Relaxed point defects in LaCaBa4Fe6O16 (P4/mmm)

Each is one defect in a periodic cell, named by the atoms that it adds and removes. Nearby atoms may have rearranged, and its site needn't be the most stable one. Unless it was free, the lattice is the bulk crystal's, which may come from another functional.

One interstitial O atom (Ba8Ca2Fe12La2O33), relaxed in r2SCAN+U with the lattice free:
57
Lattice="3.9301 -3.9301 0 3.9301 3.9301 0 0 0.0001 23.7057" pbc="T T T"
O 3.928 -2.085 1.642
O 1.844 0 1.642
O 6.013 0 1.642
O 3.928 2.085 1.642
Fe 3.928 0 1.941
Fe 7.859 0 2.091
O 3.928 0 3.787
O 7.859 0 3.982
Ba 5.894 -1.965 4.066
Ba 5.894 1.965 4.066
O 3.928 -1.89 6.018
O 2.038 0 6.018
O 5.819 0 6.018
O 3.928 1.891 6.018
Fe 3.928 0 6.088
Fe 7.859 0 6.063
Ba 5.894 -1.965 8.077
O 3.928 0 8.129
O 7.859 0 8.073
Ba 5.894 1.965 8.077
Fe 3.928 0 10.009
Fe 7.859 0 9.978
O 3.928 -1.957 10.348
O 1.971 0 10.348
O 5.886 0 10.348
O 3.928 1.958 10.348
Ca 5.894 -1.965 11.85
Ca 5.894 1.965 11.85
O 3.928 -1.957 13.351
O 1.971 0 13.351
O 5.886 0 13.351
O 3.928 1.958 13.351
Fe 3.928 0 13.69
Fe 7.859 0 13.721
Ba 5.894 -1.965 15.622
O 3.928 0 15.57
O 7.859 0 15.627
Ba 5.894 1.965 15.622
Fe 3.928 0 17.611
Fe 7.859 0 17.637
O 3.928 -1.89 17.682
O 2.038 0 17.682
O 5.819 0 17.682
O 3.928 1.891 17.682
Ba 5.894 -1.965 19.633
Ba 5.894 1.965 19.633
O 7.859 0 19.717
O 3.928 0 19.912
Fe 7.859 0 21.609
Fe 3.928 0 21.758
O 3.928 -2.084 22.057
O 1.844 0 22.057
O 6.013 0 22.057
O 3.928 2.085 22.057
La 5.894 -1.965 23.703
O 3.928 0 23.703
La 5.894 1.965 23.703
